Relaxed structures: MgS0.375Se0.625/Hg0.5625Cd0.4375S on InP(001)

Each layer is strained to the substrate's lattice, and an alloy is one quasirandom cell.

A superlattice of the two layers (Cd11Hg13Mg24S35Se13), relaxed in r2SCAN:
96
Lattice="8.3226 0 0 0 8.3226 0 0 0 34.9017" pbc="T T T"
Mg 4.093 0.011 0.758
Mg 0.072 4.167 0.788
Mg 4.093 4.151 0.759
Mg 0.071 8.318 0.785
S 2.093 0.011 2.187
Se 6.233 0.011 2.169
S 2.093 4.15 2.19
Se 6.232 4.15 2.172
Mg 2.139 6.242 3.516
Mg 2.084 2.08 3.566
Mg 6.184 6.242 3.625
Mg 6.24 2.08 3.668
S 0.025 2.08 4.958
S 4.137 2.08 4.959
Se 0.028 6.242 4.987
S 4.134 6.242 4.971
Mg 4.153 0.005 6.311
Mg 4.153 4.156 6.31
Mg 0.006 0.075 6.387
Mg 0.006 4.086 6.386
Se 2.104 0.023 7.844
Se 6.217 0.024 7.844
Se 2.104 4.137 7.843
Se 6.217 4.136 7.843
Mg 2.082 6.241 9.295
Mg 6.239 6.241 9.319
Mg 2.148 2.081 9.363
Mg 6.172 2.081 9.393
Se 0.017 2.08 10.798
S 4.141 2.081 10.798
Se 0.016 6.241 10.807
Se 4.144 6.241 10.808
Mg 4.096 0.072 12.221
Mg 4.096 4.089 12.223
Mg 0.067 0.004 12.301
Mg 0.067 4.156 12.301
S 2.11 0.027 13.679
Se 6.215 0.028 13.67
S 2.109 4.133 13.68
Se 6.216 4.132 13.673
Mg 2.177 6.243 14.981
Mg 2.09 2.078 15.083
Mg 6.144 6.244 15.101
Mg 6.236 2.078 15.198
S 0.03 2.08 16.435
Se 0.027 6.245 16.393
S 4.134 2.096 16.461
S 4.127 6.224 16.463
Hg 0.012 0.034 17.994
Hg 4.15 0.004 17.967
Hg 0.006 4.131 17.994
Cd 4.147 4.155 17.964
S 2.089 0.002 19.498
S 6.234 0.006 19.476
S 2.099 4.173 19.477
S 6.216 4.152 19.459
Cd 6.238 2.084 20.947
Cd 6.241 6.235 20.935
Hg 2.092 2.095 20.982
Cd 2.08 6.242 20.963
S 8.302 2.096 22.44
S 4.168 6.221 22.421
S 8.315 6.221 22.417
S 4.188 2.095 22.458
Cd 4.168 4.169 23.935
Cd 8.318 4.165 23.929
Hg 4.169 8.309 23.919
Hg 8.317 8.313 23.913
S 2.081 4.16 25.389
S 6.244 4.185 25.405
S 2.081 8.319 25.412
S 6.244 8.311 25.43
Hg 2.084 2.085 26.908
Hg 6.239 2.094 26.898
Hg 2.087 6.233 26.912
Cd 6.24 6.24 26.908
S 4.165 2.091 28.413
S 8.319 2.084 28.403
S 4.18 6.224 28.401
S 8.309 6.241 28.386
Cd 4.172 4.161 29.897
Hg 8.304 4.168 29.904
Hg 4.178 8.315 29.895
Hg 8.308 8.318 29.894
S 2.092 4.179 31.361
S 6.223 4.167 31.414
S 2.08 8.311 31.373
S 6.245 8.315 31.426
Hg 2.063 2.088 32.847
Cd 6.256 2.084 32.882
Cd 2.079 6.24 32.854
Cd 6.243 6.237 32.912
S 4.158 2.081 34.346
S 0.004 2.082 34.378
S 0.027 6.241 34.363
S 4.134 6.242 34.361
